Relaxed surfaces of GaSnBi (I4mm)

Miller indices refer to the conventional cell with roughly a = 3.6 Å, c = 12.4 Å. A slab's termination, or an adsorbate's site, needn't be the most stable one. Unless it was free, the lattice is the bulk crystal's, which may come from another functional.

A (001) slab (2 Bi, 2 Ga and 2 Sn atoms), relaxed in RPBE with the first 2 atoms held:
6
Lattice="3.5543 0 0 0 3.5543 0 0 0 24.9316" pbc="T T F"
Bi 0 0 11.21
Sn 1.777 1.777 13.722
Sn 0 0 7.225
Ga 1.777 1.777 9.046
Ga 0 0 15.747
Bi 1.777 1.777 17.706

A (001) slab with H added as an adsorbate (4 Bi, 4 Ga, 1 H and 4 Sn atoms), relaxed in RPBE with the first 8 atoms held:
13
Lattice="3.5543 3.5543 0 -3.5543 3.5543 0 0 0 24.9316" pbc="T T F"
Bi -1.777 1.777 5.976
Bi 1.777 1.777 5.976
Ga 0 0 7.935
Ga 0 3.554 7.935
Sn -1.777 1.777 9.96
Sn 1.777 1.777 9.96
Bi 0 0 12.472
Bi 0 3.554 12.472
Ga -1.777 1.945 14.554
Ga -1.777 5.164 14.554
Sn -3.515 3.554 16.578
Sn -0.039 3.554 16.578
H -1.777 3.554 17.599

A (001) slab with H added as an adsorbate (4 Bi, 4 Ga, 1 H and 4 Sn atoms), relaxed in RPBE with the first 8 atoms held:
13
Lattice="3.5543 3.5543 0 -3.5543 3.5543 0 0 0 24.9316" pbc="T T F"
Bi -1.777 1.777 5.976
Bi 1.777 1.777 5.976
Ga 0 0 7.935
Ga 0 3.554 7.935
Sn -1.777 1.777 9.96
Sn 1.777 1.777 9.96
Bi 0 0 12.472
Bi 0 3.554 12.472
Ga 1.512 1.512 14.776
Ga -1.568 1.986 14.839
Sn 0.204 3.758 16.638
Sn 3.335 3.335 16.703
H 0.216 0.216 18.375

A (001) slab with H added as an adsorbate (4 Bi, 4 Ga, 1 H and 4 Sn atoms), relaxed in RPBE with the first 8 atoms held:
13
Lattice="3.5543 3.5543 0 -3.5543 3.5543 0 0 0 24.9316" pbc="T T F"
Sn 0 0 5.975
Sn 0 3.554 5.975
Ga -1.777 1.777 7.796
Ga 1.777 1.777 7.796
Bi 0 0 9.96
Bi 0 3.554 9.96
Sn -1.777 1.777 12.472
Sn 1.777 1.777 12.472
Ga -0.028 3.527 14.216
Ga 0.056 0.06 14.439
Bi -1.15 2.403 16.66
Bi 1.964 1.966 17.255
H 1.762 1.763 19.071

A (001) slab (4 Bi, 4 Ga and 4 Sn atoms), relaxed in RPBE with the first 8 atoms held:
12
Lattice="3.5543 3.5543 0 -3.5543 3.5543 0 0 0 24.9316" pbc="T T F"
Bi -1.777 1.777 5.976
Bi 1.777 1.777 5.976
Ga 0 0 7.935
Ga 0 3.554 7.935
Sn -1.777 1.777 9.96
Sn 1.777 1.777 9.96
Bi 0 0 12.472
Bi 0 3.554 12.472
Ga 1.633 1.633 14.624
Ga -1.635 1.919 14.625
Sn 3.374 3.374 16.5
Sn 0.175 3.729 16.499

A (001) slab with OH added as an adsorbate (4 Bi, 4 Ga, 1 H, 1 O and 4 Sn atoms), relaxed in RPBE with the first 8 atoms held:
14
Lattice="3.5543 3.5543 0 -3.5543 3.5543 0 0 0 24.9316" pbc="T T F"
Bi -1.777 1.777 5.976
Bi 1.777 1.777 5.976
Ga 0 0 7.935
Ga 0 3.554 7.935
Sn -1.777 1.777 9.96
Sn 1.777 1.777 9.96
Bi 0 0 12.472
Bi 0 3.554 12.472
Ga 1.777 5.169 14.538
Ga 1.776 1.987 14.578
Sn 0.013 0.047 16.57
Sn -0.015 3.602 16.571
O 1.776 3.587 18.031
H 1.777 4.391 18.582

A (001) slab with OH added as an adsorbate (4 Bi, 4 Ga, 1 H, 1 O and 4 Sn atoms), relaxed in RPBE with the first 8 atoms held:
14
Lattice="3.5543 3.5543 0 -3.5543 3.5543 0 0 0 24.9316" pbc="T T F"
Bi -1.777 1.777 5.976
Bi 1.777 1.777 5.976
Ga 0 0 7.935
Ga 0 3.554 7.935
Sn -1.777 1.777 9.96
Sn 1.777 1.777 9.96
Bi 0 0 12.472
Bi 0 3.554 12.472
Ga 1.696 1.859 14.672
Ga 2.076 5.024 14.747
Sn -0.118 3.663 16.478
Sn 0.231 6.873 16.75
O 3.224 3.865 18.652
H -3.364 3.4 19.331

A (001) slab (4 Bi, 4 Ga and 4 Sn atoms), relaxed in RPBE with the first 8 atoms held:
12
Lattice="3.5543 3.5543 0 -3.5543 3.5543 0 0 0 24.9316" pbc="T T F"
Bi -1.777 1.777 5.976
Bi 1.777 1.777 5.976
Ga 0 0 7.935
Ga 0 3.554 7.935
Sn -1.777 1.777 9.96
Sn 1.777 1.777 9.96
Bi 0 0 12.472
Bi 0 3.554 12.472
Ga 1.776 1.915 14.59
Ga 1.777 5.203 14.588
Sn -3.365 3.557 16.481
Sn -0.191 3.559 16.481

A (103) slab (6 Bi, 6 Ga and 6 Sn atoms), relaxed in r2SCAN+rVV10 with the first 6 atoms held:
18
Lattice="3.5388 0 0 -1.7694 8.0628 0 0 0 28.1162" pbc="T T F"
Bi 0 1.325 12.557
Ga 0 6.806 12.65
Sn 1.769 4.399 12.895
Bi 1.769 7.058 15.221
Ga 0 4.476 15.313
Sn 1.769 2.069 15.559
Bi 0.005 5.512 6.906
Ga 1.782 2.615 7.462
Sn -0.005 0.067 7.605
Bi -0.003 4.024 9.635
Ga 1.772 1.262 9.97
Sn 1.768 6.815 10.334
Bi 1.789 4.561 17.993
Sn 0.024 7.766 17.956
Ga 0.015 2.049 18.13
Ga 0.019 0.2 20.362
Sn 0.039 5.846 20.473
Bi 1.769 2.56 20.714

A (101) slab (10 Bi, 10 Ga and 10 Sn atoms), relaxed in r2SCAN+rVV10 with the first 16 atoms held:
30
Lattice="6.5645 0 0 1.9077 6.8156 0 0 0 31.4467" pbc="T T F"
Sn 4.085 2.532 11.864
Sn 5.038 5.939 11.864
Bi 0.786 1.617 12.853
Bi 1.74 5.025 12.853
Ga 4.656 0.534 14.025
Ga 5.61 3.942 14.025
Sn 3.131 2.798 15.262
Sn 4.085 6.206 15.262
Bi 6.397 1.884 16.25
Bi 7.351 5.292 16.25
Ga 3.702 0.801 17.422
Ga 4.656 4.209 17.422
Sn 2.177 3.065 18.659
Sn 3.131 6.473 18.659
Bi 5.443 2.151 19.648
Bi 6.397 5.559 19.648
Ga 6.239 0.114 7.846
Sn 4.842 2.491 8.671
Sn 5.725 5.615 8.752
Bi 1.875 1.333 9.388
Bi 2.592 4.719 9.507
Ga 5.639 0.324 10.677
Ga 6.643 3.594 10.685
Ga 3.708 4.42 20.815
Ga 2.642 1.357 20.956
Sn 2.245 6.791 21.867
Sn 7.517 3.527 22.031
Bi 5.495 6.007 22.868
Bi 4.675 2.363 22.967
Ga 3.015 4.662 23.652

A (118) slab (10 Bi, 10 Ga and 10 Sn atoms), relaxed in r2SCAN+rVV10 with the first 12 atoms held:
30
Lattice="5.0046 0 0 2.5023 11.7054 0 0 0 26.5624" pbc="T T F"
Sn 5.005 7.577 11.122
Ga 5.005 10.572 11.236
Bi 2.502 1.983 11.548
Sn 2.502 5.437 12.419
Ga 2.502 8.432 12.533
Bi 2.502 11.548 12.846
Sn 5.005 3.298 13.717
Ga 5.005 6.293 13.83
Bi 5.005 9.409 14.143
Sn 2.502 1.158 15.014
Ga 2.502 4.153 15.128
Bi 2.502 7.269 15.44
Ga 5.007 3.552 7.338
Sn 5.01 0.667 7.493
Bi 4.988 7.71 8.112
Bi 2.508 5.099 8.192
Sn 5.01 10.792 8.407
Ga 2.51 2.154 8.567
Sn 2.502 9.123 9.615
Ga 5.007 1.532 10.097
Bi 5.031 4.455 10.23
Sn 2.491 10.783 15.836
Ga 5.005 1.858 16.623
Bi 5.011 5.054 16.762
Sn 4.96 8.835 17.436
Ga 2.497 0.111 17.856
Bi 2.507 3.273 17.89
Sn 2.426 7.169 18.504
Ga 2.464 9.98 18.533
Bi 5.013 0.905 19.352

A (215) slab (10 Bi, 10 Ga and 10 Sn atoms), relaxed in r2SCAN+rVV10 with the first 12 atoms held:
30
Lattice="7.913 0 0 -3.9565 7.2447 0 0 0 26.9953" pbc="T T F"
Sn 2.374 6.136 11.207
Ga 0 4.322 11.445
Bi 5.539 2.313 11.811
Sn -0.791 7.001 12.533
Ga 4.748 5.186 12.771
Bi 2.374 3.177 13.137
Sn 0 0.62 13.859
Ga 1.583 6.051 14.097
Bi -0.791 4.041 14.462
Sn 4.748 1.485 15.184
Ga -1.583 6.915 15.423
Bi 3.956 4.906 15.788
Bi 3.668 5.994 6.975
Sn 2.812 3.122 7.632
Ga 2.175 0.332 7.85
Bi 1.07 6.653 8.467
Sn -0.117 3.591 8.751
Ga 5.294 2.224 8.856
Sn -2.742 5.345 9.572
Ga 3.142 3.344 10.357
Bi 1.085 1.11 10.469
Sn 1.426 2.139 16.413
Ga 6.897 0.628 16.921
Bi 0.696 5.634 16.974
Sn 5.544 3.3 17.952
Bi -2.034 6.691 18.362
Ga 4.314 0.957 18.729
Sn 2.541 3.846 18.78
Ga 0.099 2.331 19.026
Bi 2.767 7.064 19.718

A (307) slab (12 Bi, 12 Ga and 12 Sn atoms), relaxed in r2SCAN+rVV10 with the first 14 atoms held:
36
Lattice="3.5388 0 0 -1.7694 22.0202 0 0 0 25.6288" pbc="T T F"
Ga 1.769 18.039 10.596
Sn 0 15.679 11.131
Bi 1.769 12.587 11.168
Ga 0 10.035 11.572
Bi 0 4.584 12.143
Sn 1.769 7.676 12.107
Ga 1.769 2.031 12.547
Bi 0 18.6 13.118
Sn 1.769 21.692 13.082
Ga 1.769 16.048 13.522
Bi 1.769 10.597 14.094
Sn 0 13.689 14.057
Ga 0 8.045 14.498
Sn 1.769 5.685 15.032
Bi 1.794 0.047 7.204
Sn 0.014 2.765 7.421
Ga 1.774 19.417 7.956
Bi 1.767 14.246 8.327
Sn 0.002 17.015 8.28
Ga 0.008 11.76 8.731
Sn 1.775 9.479 9.242
Ga 1.784 4.175 9.427
Bi 0.022 6.638 9.396
Bi 0.006 20.82 10.038
Sn 0.003 1.775 10.24
Bi 0.014 2.425 15.301
Ga -0.007 21.658 15.481
Sn 1.762 19.202 15.905
Bi -0.03 16.31 16.188
Ga 1.75 13.903 16.431
Sn -0.04 11.59 16.72
Bi 1.785 8.585 17.082
Ga 0.002 6.196 17.365
Sn 1.764 3.846 17.672
Bi -0.043 0.694 17.942
Ga -0.025 20.265 18.016

A (001) slab with C added as an adsorbate (4 Bi, 1 C, 4 Ga and 4 Sn atoms), relaxed in RPBE with the first 8 atoms held:
13
Lattice="3.5543 3.5543 0 -3.5543 3.5543 0 0 0 24.9316" pbc="T T F"
Bi -1.777 1.777 5.976
Bi 1.777 1.777 5.976
Ga 0 0 7.935
Ga 0 3.554 7.935
Sn -1.777 1.777 9.96
Sn 1.777 1.777 9.96
Bi 0 0 12.472
Bi 0 3.554 12.472
Ga 0.014 1.777 14.936
Ga -0.082 5.331 14.939
C 1.743 5.331 15.715
Sn 1.745 3.435 16.901
Sn -1.809 3.673 16.901

A (001) slab with C added as an adsorbate (4 Bi, 1 C, 4 Ga and 4 Sn atoms), relaxed in RPBE with the first 8 atoms held:
13
Lattice="3.5543 3.5543 0 -3.5543 3.5543 0 0 0 24.9316" pbc="T T F"
Sn 0 0 5.975
Sn 0 3.554 5.975
Ga -1.777 1.777 7.796
Ga 1.777 1.777 7.796
Bi 0 0 9.96
Bi 0 3.554 9.96
Sn -1.777 1.777 12.472
Sn 1.777 1.777 12.472
Ga 0.036 1.813 14.868
Ga -0.036 5.296 14.868
C 0 0 15.744
Bi -1.939 3.44 17.399
Bi 1.939 3.668 17.399

A (001) slab with CO added as an adsorbate (4 Bi, 1 C, 4 Ga, 1 O and 4 Sn atoms), relaxed in RPBE with the first 8 atoms held:
14
Lattice="3.5543 3.5543 0 -3.5543 3.5543 0 0 0 24.9316" pbc="T T F"
Bi -1.777 1.777 5.976
Bi 1.777 1.777 5.976
Ga 0 0 7.935
Ga 0 3.554 7.935
Sn -1.777 1.777 9.96
Sn 1.777 1.777 9.96
Bi 0 0 12.472
Bi 0 3.554 12.472
Ga -1.633 1.636 14.625
Ga 1.638 1.919 14.625
Sn -3.374 3.376 16.5
Sn -0.176 3.733 16.5
C -0.765 0.793 21.189
O -0.755 1.911 21.409

A (001) slab with CO2H added as an adsorbate (4 Bi, 1 C, 4 Ga, 1 H, 2 O and 4 Sn atoms), relaxed in RPBE with the first 8 atoms held:
16
Lattice="3.5543 3.5543 0 -3.5543 3.5543 0 0 0 24.9316" pbc="T T F"
Bi -1.777 1.777 5.976
Bi 1.777 1.777 5.976
Ga 0 0 7.935
Ga 0 3.554 7.935
Sn -1.777 1.777 9.96
Sn 1.777 1.777 9.96
Bi 0 0 12.472
Bi 0 3.554 12.472
Ga 2.08 2.09 14.821
Ga 1.626 5.19 14.765
Sn -0.17 3.397 16.583
Sn 0.25 0.264 16.765
C 3.284 3.33 19.015
O 2.431 2.486 19.244
H 1.01 1.061 19.701
O 0.352 0.411 20.029

A (001) slab with CO2H added as an adsorbate (4 Bi, 1 C, 4 Ga, 1 H, 2 O and 4 Sn atoms), relaxed in RPBE with the first 8 atoms held:
16
Lattice="3.5543 3.5543 0 -3.5543 3.5543 0 0 0 24.9316" pbc="T T F"
Sn 0 0 5.975
Sn 0 3.554 5.975
Ga -1.777 1.777 7.796
Ga 1.777 1.777 7.796
Bi 0 0 9.96
Bi 0 3.554 9.96
Sn -1.777 1.777 12.472
Sn 1.777 1.777 12.472
Ga -0.018 3.58 14.192
Ga 0.014 7.061 14.464
Bi -0.92 4.765 16.674
Bi -1.367 1.587 17.142
C 1.935 4.7 19.527
O 1.145 3.828 19.839
H -0.288 2.457 20.068
O -0.894 1.789 20.456
